Relaxed structures from a DFT study of interstitial H near the interface of Hf0.5Zr0.5O2/SiO2 on Si(001)

They can include metastable forms and reference structures, such as a clean host or a free molecule. Learned potentials proposed many of the starting structures, and made any amorphous part.

A periodic cell (H5Hf17O130Si122Zr16, net moment 1 μB), relaxed in r2SCAN:
290
Lattice="10.8885 0 0 0 10.8885 0 1.0861 -0.355 38.0228" pbc="T T T"
O 2.861 2.743 0.136
O 8.324 8.121 0.193
Si 4.04 3.868 0.282
Si 9.467 9.278 0.258
Si 1.601 1.744 0.412
Si 2.015 7.062 0.379
Si 4.114 9.401 0.417
Si 7.209 6.977 0.493
Si 7.52 1.809 0.568
Si 9.193 3.588 0.601
Si 0.25 8.161 1.539
Si 2.837 0.067 1.611
Si 5.684 2.796 1.649
Si 8.495 0.03 1.712
Si 3.041 5.475 1.72
Si 5.643 8.204 1.739
Si 8.318 5.394 1.794
Si 0.114 2.775 1.851
Si 4.282 1.395 2.974
Si 9.793 6.805 2.992
Si 1.539 9.546 2.996
Si 7.045 9.581 3.042
Si 1.575 4.168 3.07
Si 4.353 6.816 3.13
Si 9.796 1.306 3.193
Si 6.938 4.114 3.16
Si 5.641 0.038 4.375
Si 8.36 2.714 4.442
Si 2.945 2.755 4.384
Si 0.222 5.5 4.432
Si 2.919 8.203 4.384
Si 8.416 8.177 4.368
Si 0.27 -0.038 4.496
Si 5.656 5.479 4.536
Si 1.621 1.386 5.794
Si 6.988 1.369 5.78
Si 4.265 4.101 5.816
Si 9.75 4.1 5.773
Si 7.072 6.847 5.806
Si 1.564 6.862 5.774
Si 9.744 9.511 5.797
Si 4.292 9.562 5.758
Si 8.373 0.01 7.115
Si 0.231 2.742 7.142
Si 5.656 2.739 7.146
Si 2.91 5.502 7.134
Si 5.684 8.224 7.128
Si 2.966 0.033 7.169
Si 8.417 5.461 7.162
Si 0.212 8.173 7.166
Si 4.328 1.396 8.539
Si 9.736 1.363 8.483
Si 1.578 4.131 8.508
Si 7.056 4.065 8.492
Si 9.756 6.818 8.545
Si 4.282 6.875 8.472
Si 1.578 9.541 8.503
Si 7.042 9.564 8.514
H 4.519 4.649 8.777
Si 11.058 -0.026 9.84
Si 5.589 5.36 9.808
Si 5.702 0.034 9.882
Si 8.377 2.7 9.867
Si 2.962 2.789 9.865
Si 11.104 5.45 9.898
Si 2.95 8.204 9.877
Si 8.362 8.172 9.884
Si 1.559 1.378 11.088
Si 9.693 4.087 11.214
Si 1.593 6.824 11.233
Si 6.968 6.809 11.221
Si 4.359 9.549 11.215
Si 7.036 1.365 11.304
Si 4.314 4.079 11.342
Si 9.704 9.531 11.28
Si 2.966 0.088 12.425
Si 11.064 2.655 12.456
Si 2.965 5.519 12.636
Si 8.324 5.453 12.581
Si 5.674 8.18 12.641
Si 11.111 8.172 12.596
Si 8.334 -0.038 12.713
Si 5.69 2.717 12.704
Si 1.533 4.039 13.736
Si 1.669 9.607 13.772
Si 9.724 6.809 13.939
Si 4.283 1.301 13.963
Si 9.786 1.325 13.954
Si 7.018 4.121 14.064
Si 4.254 6.922 14.07
Si 7.002 9.479 14.167
Si 2.631 2.517 15.092
Si 10.937 5.184 15.09
Si 0.561 0.186 15.193
Si 8.735 2.969 15.222
Si 3.278 8.771 15.249
Si 5.848 5.771 15.338
Si 5.097 10.39 15.268
Si 8.242 7.846 15.474
O 1.57 1.394 15.636
O 9.855 4.082 15.712
O 7.061 6.768 15.794
H 0.839 5.83 16.161
O 3.069 3.33 16.429
O 8.183 2.194 16.553
O 11.205 10.253 16.596
H 5.382 -0.069 16.668
O 5.094 5.43 16.743
O 2.491 8.649 16.716
O 8.919 8.114 16.956
Si 1.289 9.364 17.567
O 6.486 3.594 17.901
Si 7.857 2.744 18.041
Si 2.592 3.387 17.975
O 10.026 5.926 17.988
O 1.068 3.987 18.079
Si 5.306 4.673 18.147
Si 9.784 7.517 18.204
O 11.225 8.251 18.252
O 9.228 3.49 18.535
O 2.67 1.905 18.591
Si 10.506 4.515 18.648
O 3.825 4.216 18.661
O 1.976 10.263 18.724
O 7.424 1.549 19.012
O 5.926 5.604 19.317
Si 2.069 0.767 19.552
O 8.995 7.752 19.631
O 11.454 1.272 19.919
O 6.641 10.112 20.004
O 10.751 4.786 20.216
Si 7.518 0.578 20.287
O 9.114 0.276 20.447
Si 6.38 5.234 20.83
O 2.938 0.601 20.9
Si 10.376 1.042 21.076
O 7.836 4.595 21.09
Si 9.209 8.028 21.222
Hf 5.998 8.837 21.341
O 5.303 4.182 21.473
O 6.368 6.708 21.528
O 10.405 8.98 21.54
O 7.081 1.236 21.686
O 3.276 5.774 21.706
Zr 9.74 4.497 21.83
O 10.028 2.434 21.906
O 4.145 8.26 21.934
O 7.874 8.623 22.049
O 9.351 6.635 22.099
O 2.87 3.159 22.199
Si 3.909 4.38 22.235
O 1.552 7.686 22.193
O 11.009 0.296 22.373
Si 3.024 7.196 22.417
O 5.397 10.307 22.612
Hf 3.162 1.059 22.811
Zr 0.684 9.239 23.142
O 11.317 4.815 23.173
O 2.573 9.987 23.311
Zr 7.601 6.668 23.367
Hf 6.588 0.876 23.579
O 4.907 1.969 23.618
O 1.599 1.829 23.763
O 3.853 4.609 23.895
O 6.473 5.04 23.853
Hf 10.438 1.563 23.981
O 8.418 1.991 24.036
O 8.872 4.893 23.962
O 3.347 7.211 24.09
O 5.883 7.638 24.091
Hf 1.859 3.838 24.211
Zr 4.435 9.218 24.167
O 11.483 7.844 24.72
Zr 10.443 6.034 24.786
O 8.739 7.48 24.839
O 10.629 10.648 24.794
O 6.257 10.167 24.926
Hf 5.045 5.948 25.026
O 3.721 0.341 25.108
Zr 7.525 3.637 25.063
O 10.997 3.094 25.297
O 1.406 5.484 25.509
O 6.589 1.695 25.587
Zr 4.548 2.227 25.79
O 2.705 3.028 25.952
O 5.596 4.047 25.97
Hf 2.156 7.328 26.066
O 3.715 8.773 26.087
O 6.717 6.286 26.361
O 3.778 6.054 26.566
O 8.63 9.757 26.589
O 9.793 6.002 26.666
Zr 6.827 -0.244 26.813
Hf 8.309 7.594 26.844
Hf 10.533 10.451 26.841
O 1.464 0.796 26.918
O 1.27 9.13 26.93
O 8.004 3.756 26.97
Zr 3.028 10.481 26.968
O 9.938 1.481 27.111
Hf 0.926 2.734 27.202
O 4.722 0.882 27.404
O 6.521 8.796 27.625
Zr 6.5 4.932 27.943
O 1.889 6.875 28.105
O 9.959 7.927 28.114
O 7.294 1.139 28.247
O 10.396 3.931 28.267
O 2.244 3.762 28.392
Hf 8.884 2.514 28.462
O 4.905 3.646 28.477
Zr 3.353 5.474 28.557
O 8.024 6.181 28.611
Hf 9.956 5.867 28.831
O 5.212 6.401 28.922
O 10.608 10.342 28.935
O 2.773 9.707 28.954
Zr 11.711 8.519 29.059
Zr 5.614 1.882 29.27
O 0.905 1.871 29.431
O 7.294 3.473 29.474
Hf 5.778 8.329 29.462
O 5.415 10.466 29.718
O 3.73 1.498 29.958
O 11.074 6.932 30.207
Hf 2.35 2.954 30.282
O 9.251 1.884 30.356
O 2.911 5.089 30.453
O 7.383 8.198 30.46
Hf 3.613 10.359 30.595
Zr 10.883 0.493 30.672
O 9.542 4.683 30.807
O 4.417 8.469 30.972
O 0.903 9.366 30.981
O 5.834 2.522 31.326
Zr 7.914 3.256 31.491
O 1.973 0.867 31.683
O 1.04 3.686 31.723
Si 10.571 4.512 32.032
Si 7.709 8.417 32.026
O 3.486 3.359 32.161
O 7.075 4.968 32.154
Hf 11.163 7.867 32.23
O 2.395 7.217 32.34
O 9.171 7.861 32.294
O 9.878 0.123 32.393
O 7.462 9.969 32.384
Si 4.828 2.601 32.607
Zr 2.51 5.179 32.559
O 7.786 1.716 32.729
O 11.219 5.817 32.715
O 3.217 9.842 32.774
O 6.502 7.616 32.859
Si 8.396 0.257 33.02
O 4.28 1.114 32.991
O 4.733 5.958 33.047
Hf 4.06 7.96 33.037
Si 2.761 0.481 33.075
O 9.755 3.602 33.143
Si 6.38 5.962 33.188
O 5.439 3.332 33.932
O 11.203 8.727 34.016
O 1.935 0.784 34.396
O 2.433 5.223 34.522
O 8.237 0.07 34.641
O 7.194 5.846 34.597
Si 9.983 3.446 34.803
O 3.413 7.641 34.9
O 11.509 2.89 35.141
O 8.79 2.516 35.333
O 9.263 7.477 35.327
O 3.484 2.56 35.41
O 9.643 4.92 35.362
Si 10.757 8.155 35.449
Si 1.958 1.965 35.52
Si 5.111 2.819 35.462
Si 2.445 6.483 35.538
Si 7.806 1.256 35.649
O 6.195 1.592 35.617
Si 8.494 6.069 35.559
O 11.825 7.002 35.832
O 5.44 3.833 36.698
O 10.806 9.247 36.683
O 1.869 1.282 36.988
O 2.882 5.912 36.996
O 8.161 0.801 37.148
O 7.876 6.004 37.059
H 5.849 9.617 37.229
H 10.765 3.654 37.293
O 4.116 7.911 37.964

A periodic cell (H5Hf17O130Si122Zr16, net moment 1 μB), relaxed in r2SCAN:
290
Lattice="10.8885 0 0 0 10.8885 0 1.0861 -0.355 38.0228" pbc="T T T"
O 2.855 2.748 0.135
O 8.308 8.126 0.196
Si 4.039 3.867 0.284
Si 9.459 9.276 0.261
Si 1.6 1.742 0.41
Si 2.01 7.056 0.379
Si 4.115 9.388 0.418
Si 7.205 6.972 0.499
Si 7.517 1.805 0.569
Si 9.194 3.581 0.6
Si 0.244 8.16 1.537
Si 2.837 0.063 1.598
Si 8.487 0.026 1.718
Si 5.681 2.791 1.651
Si 3.036 5.471 1.723
Si 8.323 5.388 1.793
Si 5.635 8.191 1.752
Si 0.111 2.767 1.854
Si 4.281 1.38 2.97
Si 9.794 6.804 2.996
Si 1.527 9.559 2.981
Si 1.574 4.159 3.072
Si 4.339 6.808 3.143
Si 7.039 9.573 3.05
Si 9.786 1.303 3.196
Si 6.937 4.114 3.157
Si 5.634 0.027 4.387
Si 2.939 2.731 4.375
Si 8.352 2.713 4.44
Si 0.216 5.485 4.439
Si 2.899 8.215 4.374
Si 8.408 8.166 4.376
Si 0.26 -0.042 4.493
Si 5.647 5.462 4.543
Si 1.613 1.376 5.792
Si 6.997 1.357 5.785
Si 4.288 4.037 5.805
Si 9.736 4.095 5.782
Si 7.058 6.837 5.814
Si 1.531 6.887 5.772
Si 4.285 9.545 5.77
Si 9.74 9.505 5.798
H 3.568 6.516 5.899
Si 8.379 0.004 7.12
Si 0.227 2.74 7.135
Si 2.992 5.516 7.1
Si 2.957 0.025 7.167
Si 5.661 2.707 7.153
Si 8.398 5.455 7.171
Si 5.669 8.199 7.151
Si 11.082 8.178 7.189
Si 4.322 1.379 8.538
Si 9.73 1.373 8.484
Si 1.572 4.136 8.489
Si 7.007 4.085 8.509
Si 4.322 6.829 8.535
Si 1.58 9.538 8.514
Si 7.039 9.559 8.512
Si 9.743 6.811 8.554
Si 11.067 -0.008 9.843
Si 2.971 2.802 9.84
Si 5.704 0.031 9.885
Si 8.36 2.716 9.864
Si 5.666 5.45 9.888
Si 11.109 5.453 9.895
Si 2.958 8.191 9.881
Si 8.374 8.189 9.894
Si 1.574 1.398 11.084
Si 9.695 4.093 11.211
Si 1.592 6.829 11.236
Si 7.003 6.825 11.246
Si 4.363 9.547 11.218
Si 7.038 1.369 11.303
Si 4.328 4.112 11.292
Si 9.716 9.548 11.283
Si 2.977 0.101 12.42
Si 11.072 2.667 12.452
Si 2.974 5.524 12.624
Si 8.354 5.469 12.599
Si 11.119 8.184 12.599
Si 8.34 -0.028 12.715
Si 5.69 2.737 12.678
Si 5.688 8.191 12.652
Si 1.54 4.05 13.733
Si 1.678 9.62 13.766
Si 4.291 1.321 13.953
Si 9.795 1.336 13.951
Si 9.745 6.825 13.956
Si 7.023 4.131 14.055
Si 4.261 6.929 14.068
Si 7.011 9.492 14.175
Si 2.637 2.526 15.088
Si 10.951 5.194 15.097
Si 0.568 0.195 15.189
Si 8.739 2.979 15.217
Si 3.287 8.783 15.243
Si 5.856 5.778 15.336
Si 5.104 10.409 15.264
Si 8.248 7.858 15.48
O 1.579 1.401 15.634
O 9.858 4.095 15.706
O 7.067 6.776 15.791
H 0.859 5.821 16.175
O 3.072 3.338 16.427
O 8.189 2.204 16.548
O 11.21 10.261 16.591
H 5.378 -0.047 16.665
O 5.106 5.432 16.742
O 2.497 8.66 16.709
O 8.919 8.122 16.965
Si 1.294 9.373 17.562
O 6.488 3.591 17.906
Si 7.864 2.747 18.039
Si 2.597 3.394 17.973
O 10.033 5.933 17.989
O 1.072 3.992 18.08
Si 5.312 4.675 18.146
Si 9.791 7.524 18.207
O 11.232 8.258 18.248
O 9.232 3.497 18.533
O 2.675 1.912 18.59
Si 10.511 4.521 18.649
O 3.83 4.223 18.659
O 1.982 10.27 18.72
O 7.438 1.547 19.008
O 5.933 5.607 19.317
Si 2.074 0.773 19.55
O 9.004 7.757 19.636
O 0.569 1.276 19.918
O 6.647 10.114 20.004
O 10.755 4.789 20.218
Si 7.524 0.58 20.286
O 9.12 0.276 20.453
Si 6.385 5.236 20.83
O 2.943 0.606 20.898
Si 10.383 1.045 21.077
O 7.84 4.597 21.092
Si 9.213 8.031 21.227
Hf 6.002 8.838 21.341
O 5.306 4.185 21.473
O 6.372 6.71 21.529
O 10.408 8.984 21.547
O 7.083 1.241 21.683
O 3.279 5.777 21.706
Zr 9.744 4.499 21.832
O 10.034 2.436 21.907
O 4.15 8.262 21.935
O 9.356 6.637 22.102
O 7.877 8.625 22.051
O 2.873 3.161 22.198
Si 3.912 4.383 22.235
O 1.556 7.69 22.194
O 11.02 0.301 22.373
Si 3.028 7.198 22.418
O 5.403 10.309 22.611
Hf 3.165 1.062 22.809
Zr 0.69 9.242 23.145
O 11.321 4.817 23.175
O 2.579 9.99 23.312
Zr 7.604 6.669 23.368
Hf 6.592 0.878 23.577
O 4.909 1.97 23.618
O 1.604 1.831 23.766
O 3.857 4.61 23.895
O 6.477 5.041 23.854
Hf 10.443 1.565 23.981
O 8.422 1.992 24.036
O 8.875 4.894 23.963
O 3.351 7.213 24.092
O 5.887 7.639 24.093
Hf 1.863 3.841 24.213
Zr 4.44 9.22 24.168
O 11.487 7.846 24.722
Zr 10.446 6.036 24.788
O 8.742 7.481 24.841
O 10.633 10.65 24.794
O 6.262 10.169 24.925
Hf 5.048 5.949 25.027
O 3.725 0.342 25.111
Zr 7.529 3.638 25.064
O 11.001 3.095 25.299
O 1.409 5.486 25.511
O 6.592 1.697 25.587
Zr 4.551 2.228 25.791
O 2.709 3.03 25.954
O 5.6 4.048 25.971
Hf 2.16 7.329 26.067
O 3.718 8.775 26.088
O 6.72 6.287 26.363
O 3.781 6.055 26.567
O 8.634 9.758 26.59
O 9.796 6.003 26.667
Zr 6.831 -0.243 26.813
Hf 8.312 7.595 26.845
Hf 10.537 10.452 26.842
O 1.467 0.797 26.919
O 1.274 9.13 26.932
O 8.007 3.757 26.971
Zr 3.031 10.482 26.971
O 9.94 1.482 27.112
Hf 0.929 2.735 27.203
O 4.726 0.882 27.406
O 6.524 8.798 27.627
Zr 6.502 4.932 27.944
O 1.893 6.876 28.106
O 9.962 7.927 28.116
O 7.297 1.14 28.247
O 10.399 3.931 28.268
O 2.246 3.762 28.393
Hf 8.886 2.515 28.463
O 4.907 3.646 28.478
Zr 3.356 5.474 28.558
O 8.027 6.182 28.612
Hf 9.959 5.867 28.832
O 5.214 6.402 28.923
O 10.611 10.342 28.936
O 2.776 9.707 28.957
Zr 11.713 8.519 29.061
Zr 5.616 1.882 29.271
O 0.906 1.871 29.432
O 7.296 3.473 29.475
Hf 5.779 8.329 29.463
O 5.418 10.467 29.72
O 3.732 1.498 29.959
O 11.076 6.931 30.208
Hf 2.351 2.954 30.283
O 9.252 1.884 30.357
O 2.913 5.089 30.454
O 7.383 8.196 30.462
Hf 3.616 10.36 30.597
Zr 10.884 0.492 30.673
O 9.543 4.683 30.808
O 4.419 8.469 30.975
O 0.903 9.366 30.983
O 5.835 2.523 31.328
Zr 7.915 3.257 31.492
O 1.974 0.867 31.684
O 1.04 3.686 31.723
Si 10.571 4.512 32.033
Si 7.71 8.416 32.028
O 3.487 3.358 32.164
O 7.076 4.968 32.157
Hf 11.162 7.867 32.232
O 2.395 7.218 32.342
O 9.172 7.86 32.296
O 9.878 0.122 32.394
O 7.463 9.968 32.384
Si 4.829 2.601 32.608
Zr 2.511 5.179 32.56
O 7.787 1.715 32.729
O 11.219 5.818 32.716
O 3.217 9.842 32.776
O 6.503 7.615 32.862
Si 8.396 0.256 33.021
O 4.281 1.113 32.991
O 4.733 5.958 33.049
Hf 4.059 7.96 33.04
Si 2.762 0.481 33.076
O 9.755 3.602 33.144
Si 6.38 5.961 33.191
O 5.44 3.332 33.934
O 11.2 8.725 34.019
O 1.935 0.785 34.396
O 2.431 5.221 34.522
O 8.236 0.068 34.641
O 7.192 5.844 34.601
Si 9.982 3.446 34.804
O 3.411 7.639 34.902
O 11.509 2.89 35.141
O 8.79 2.514 35.334
O 9.261 7.474 35.331
O 3.485 2.559 35.411
O 9.641 4.918 35.366
Si 1.958 1.966 35.52
Si 5.111 2.818 35.464
Si 2.443 6.481 35.539
Si 10.754 8.153 35.452
O 6.195 1.591 35.62
Si 8.491 6.066 35.563
Si 7.806 1.255 35.651
O 11.823 7 35.834
O 5.44 3.832 36.701
O 10.801 9.244 36.687
O 1.866 1.283 36.988
O 2.877 5.906 36.997
O 8.161 0.797 37.149
O 7.873 5.999 37.065
H 5.86 9.596 37.232
H 10.769 3.643 37.293
O 4.114 7.902 37.963

A periodic cell (H5Hf17O130Si122Zr16, charge +1), relaxed in r2SCAN:
290
Lattice="10.8885 0 0 0 10.8885 0 1.0861 -0.355 38.0228" pbc="T T T"
O 2.853 2.728 0.159
O 8.321 8.115 0.214
Si 9.463 9.272 0.246
Si 4.032 3.854 0.271
Si 1.586 1.73 0.397
Si 2.007 7.041 0.357
Si 4.109 9.382 0.39
Si 7.513 1.8 0.55
Si 7.2 6.971 0.48
Si 9.182 3.58 0.585
Si 0.247 8.148 1.524
Si 2.825 0.041 1.581
Si 5.678 2.784 1.639
Si 8.489 0.024 1.702
Si 3.031 5.461 1.708
Si 5.638 8.203 1.729
Si 0.096 2.761 1.837
Si 8.3 5.38 1.78
Si 4.279 1.355 2.936
Si 1.56 4.153 3.047
Si 9.775 6.797 2.967
Si 1.534 9.531 2.983
Si 7.041 9.577 3.037
Si 4.346 6.807 3.108
Si 9.783 1.298 3.187
Si 6.926 4.104 3.153
Si 2.918 2.697 4.322
Si 5.636 0.032 4.374
Si 8.347 2.708 4.435
Si 0.19 5.478 4.404
Si 2.929 8.196 4.37
Si 8.41 8.169 4.358
Si 5.644 5.482 4.524
Si 0.259 10.834 4.48
Si 4.267 4.019 5.729
Si 1.519 6.879 5.727
Si 1.609 1.365 5.779
Si 6.982 1.37 5.784
Si 9.729 4.092 5.772
Si 7.072 6.835 5.803
Si 9.74 9.502 5.793
Si 4.286 9.558 5.761
Si 2.679 5.248 6.912
Si 8.382 0.017 7.112
Si 11.088 2.71 7.122
Si 5.734 8.263 7.12
Si 2.96 0.031 7.164
Si 5.639 2.735 7.15
Si 8.405 5.459 7.17
Si 0.205 8.169 7.178
H 3.737 6.08 7.76
Si 4.323 1.385 8.537
Si 9.721 1.365 8.497
Si 1.518 4.07 8.538
Si 7.011 4.096 8.502
Si 1.578 9.547 8.502
Si 7.072 9.589 8.536
Si 9.749 6.818 8.552
Si 4.539 7.047 8.729
Si 5.711 0.05 9.893
Si 11.073 -0.008 9.852
Si 8.356 2.722 9.87
Si 2.979 2.791 9.861
Si 5.726 5.442 9.949
Si 11.097 5.462 9.91
Si 2.934 8.242 9.928
Si 8.394 8.195 9.907
Si 1.577 1.395 11.103
Si 9.692 4.096 11.227
Si 7.042 1.379 11.318
Si 4.325 4.122 11.313
Si 1.597 6.821 11.254
Si 7.044 6.846 11.293
Si 4.381 9.578 11.251
Si 9.728 9.554 11.3
Si 2.983 0.117 12.449
Si 11.072 2.668 12.463
Si 2.979 5.531 12.648
Si 8.376 5.472 12.637
Si 11.128 8.188 12.614
Si 8.345 -0.021 12.728
Si 5.697 2.747 12.696
Si 5.699 8.204 12.675
Si 1.541 4.052 13.742
Si 1.688 9.623 13.78
Si 4.301 1.334 13.978
Si 9.799 1.339 13.964
Si 9.765 6.833 13.985
Si 7.028 4.135 14.078
Si 4.269 6.94 14.084
Si 7.019 9.504 14.197
Si 2.638 2.534 15.106
Si 10.966 5.195 15.124
Si 0.571 0.193 15.203
Si 8.744 2.977 15.239
Si 3.293 8.792 15.264
Si 5.112 10.42 15.287
Si 5.858 5.784 15.355
Si 8.258 7.866 15.5
O 1.583 1.401 15.631
O 9.865 4.095 15.706
O 7.075 6.783 15.786
H 0.888 5.811 16.195
O 3.062 3.356 16.435
O 8.195 2.196 16.559
O 11.213 10.255 16.594
H 5.39 -0.032 16.684
O 2.498 8.66 16.716
O 5.097 5.45 16.75
O 8.925 8.132 16.975
Si 1.296 9.373 17.579
O 6.489 3.605 17.871
Si 2.592 3.401 17.99
O 10.033 5.935 17.978
Si 7.857 2.753 18.05
O 1.067 3.997 18.085
Si 5.313 4.681 18.154
Si 9.792 7.522 18.223
O 11.235 8.255 18.253
O 9.228 3.504 18.529
O 2.674 1.913 18.586
O 3.831 4.227 18.662
Si 10.506 4.528 18.662
O 1.986 10.277 18.721
O 7.41 1.565 19.018
O 5.942 5.607 19.317
Si 2.077 0.779 19.561
O 8.998 7.753 19.639
O 0.572 1.282 19.918
O 6.644 10.117 20
O 10.749 4.806 20.223
Si 7.519 0.582 20.289
O 9.119 0.289 20.426
Si 6.387 5.241 20.837
O 2.95 0.609 20.9
Si 10.377 1.05 21.073
O 7.84 4.597 21.088
Si 9.21 8.036 21.233
Hf 5.998 8.847 21.347
O 5.303 4.19 21.469
O 6.374 6.717 21.526
O 10.409 8.988 21.532
O 7.09 1.235 21.69
O 3.276 5.778 21.701
Zr 9.739 4.503 21.844
O 10.029 2.442 21.899
O 4.147 8.263 21.927
O 9.351 6.643 22.105
O 7.877 8.635 22.053
O 2.874 3.162 22.196
Si 3.909 4.386 22.233
O 1.553 7.693 22.186
O 11.004 0.301 22.369
Si 3.025 7.2 22.413
O 5.392 10.318 22.612
Hf 3.168 1.065 22.818
Zr 0.686 9.243 23.14
O 11.32 4.821 23.173
O 2.573 9.992 23.308
Zr 7.601 6.678 23.374
Hf 6.589 0.88 23.584
O 4.91 1.978 23.622
O 1.599 1.833 23.76
O 6.475 5.047 23.849
O 3.853 4.615 23.892
Hf 10.438 1.565 23.98
O 8.419 1.997 24.034
O 8.873 4.897 23.96
O 3.347 7.217 24.086
O 5.883 7.645 24.089
Hf 1.861 3.842 24.21
Zr 4.432 9.223 24.168
O 11.485 7.847 24.716
Zr 10.443 6.037 24.789
O 8.742 7.485 24.843
O 10.628 10.65 24.79
O 6.256 10.17 24.925
Hf 5.044 5.953 25.023
O 3.719 0.346 25.104
Zr 7.525 3.641 25.062
O 10.996 3.099 25.294
O 1.407 5.487 25.511
O 6.59 1.697 25.591
Zr 4.55 2.233 25.796
O 2.705 3.03 25.95
O 5.596 4.051 25.964
Hf 2.156 7.331 26.063
O 3.713 8.777 26.086
O 6.717 6.286 26.358
O 3.778 6.057 26.564
O 8.629 9.757 26.589
O 9.791 6.001 26.667
Zr 6.825 -0.246 26.813
Hf 8.307 7.595 26.845
Hf 10.531 10.453 26.836
O 1.461 0.799 26.916
O 1.267 9.13 26.928
O 8.002 3.756 26.97
Zr 3.025 10.484 26.966
O 9.934 1.483 27.106
Hf 0.921 2.736 27.196
O 4.721 0.879 27.404
O 6.52 8.793 27.624
Zr 6.495 4.931 27.939
O 1.886 6.874 28.102
O 9.956 7.925 28.116
O 7.292 1.135 28.248
O 10.393 3.929 28.268
O 2.239 3.759 28.39
Hf 8.879 2.513 28.458
O 4.901 3.637 28.465
Zr 3.348 5.472 28.549
O 8.02 6.179 28.61
Hf 9.951 5.865 28.828
O 5.207 6.396 28.921
O 2.769 9.704 28.95
O 10.604 10.341 28.932
Zr 11.707 8.518 29.053
Zr 5.609 1.878 29.264
O 0.899 1.868 29.431
O 7.287 3.469 29.473
Hf 5.774 8.324 29.459
O 5.409 10.458 29.714
O 3.727 1.494 29.959
O 11.069 6.93 30.209
Hf 2.345 2.949 30.276
O 9.243 1.881 30.356
O 2.909 5.086 30.45
O 7.378 8.193 30.459
Hf 3.608 10.354 30.589
Zr 10.877 0.49 30.666
O 9.533 4.679 30.809
O 4.412 8.463 30.974
O 0.9 9.364 30.978
O 5.83 2.514 31.326
Zr 7.908 3.251 31.483
O 1.968 0.864 31.683
O 1.035 3.685 31.719
Si 10.565 4.509 32.029
Si 7.702 8.416 32.023
O 3.48 3.356 32.16
O 7.07 4.963 32.155
Hf 11.154 7.863 32.216
O 2.387 7.216 32.339
O 9.163 7.862 32.302
O 9.872 0.117 32.391
O 7.452 9.968 32.382
Zr 2.503 5.178 32.544
Si 4.822 2.598 32.602
O 7.783 1.717 32.738
O 11.211 5.815 32.714
O 3.215 9.839 32.777
O 6.495 7.613 32.859
Si 8.391 0.254 33.013
O 4.273 1.116 33.004
O 4.726 5.954 33.045
Hf 4.054 7.957 33.028
Si 2.757 0.477 33.072
O 9.754 3.598 33.145
Si 6.372 5.96 33.181
O 5.431 3.331 33.931
O 11.204 8.718 34.015
O 1.928 0.782 34.393
O 2.419 5.209 34.515
O 8.234 0.062 34.638
O 7.184 5.843 34.595
Si 9.976 3.443 34.797
O 3.407 7.631 34.903
O 11.5 2.887 35.153
O 8.788 2.511 35.346
O 9.259 7.473 35.337
O 3.477 2.554 35.427
O 9.634 4.913 35.37
Si 10.756 8.145 35.44
Si 1.949 1.962 35.51
Si 5.103 2.811 35.451
Si 8.486 6.064 35.547
Si 2.437 6.471 35.522
Si 7.799 1.251 35.636
O 6.188 1.588 35.621
O 11.822 6.998 35.847
O 5.43 3.822 36.7
O 10.798 9.241 36.681
O 1.856 1.276 36.985
O 2.871 5.888 36.987
O 8.146 0.788 37.143
O 7.864 6.002 37.055
H 5.849 9.597 37.207
H 10.767 3.664 37.29
O 4.119 7.883 37.956
